Computed properties of Zn2Si2Bi3Sb (C2)

Zn2Si2Bi3Sb was built from Zn2Si2As3Sb (C2; itself a constructed crystal) by replacing As by Bi.

The geometry is from PBEsol (VASP, 450 eV cutoff) under symmetry constraints.

Computing times, on virtual CPUs of a shared AMD EPYC server
Method | k-points | One run
PBEsol (VASP) | 5×5×5 | not given
r2SCAN (GPAW) | 5×5×5 | 7.7 min on 8 CPUs
mTASK (VASP) | 5×5×5 | not given
HSE06 (VASP) | 3×3×3 | not given
One run is the wall time to compute the 8-atom cell from scratch, at fixed geometry with those k-points, plus any analysis of its bands, orbitals and charges, which differs between methods. Semilocal runs correct the energies, forces and stresses of HSE06 (VASP) for a coarse k-mesh, and a single run's time leaves them out.

{"space_group": "C2 (No. 5)", "abc_angstrom": [13.666, 6.221, 6.177], "angles": [90, 116.54, 90], "sites": [["Si", "4c", 0.1248, 0.4905, 0.8751], ["Zn", "4c", 0.1199, 0.9808, 0.3548], ["Bi", "2b", 0, 0.2361, 0.5], ["Bi", "4c", 0.2508, 0.2428, 0.2544], ["Sb", "2a", 0, 0.7249, 0]]}

At 0 K, PBEsol finds no imaginary vibration at the zone centre. In PBEsol it is unstable against its elements.

Property | PBEsol
Formation energy (eV/atom) | 0.200
Volume per atom (Å³) | 29.36
Bulk modulus (GPa) | 48
Shear modulus (GPa) | 24
Debye temperature from elasticity (K) | 203
Highest TO phonon at Γ (cm⁻¹) | 311

It has no band gap in PBEsol. The machine-learned potential SevenNet-0 has no result, as it relaxes the crystal to another structure.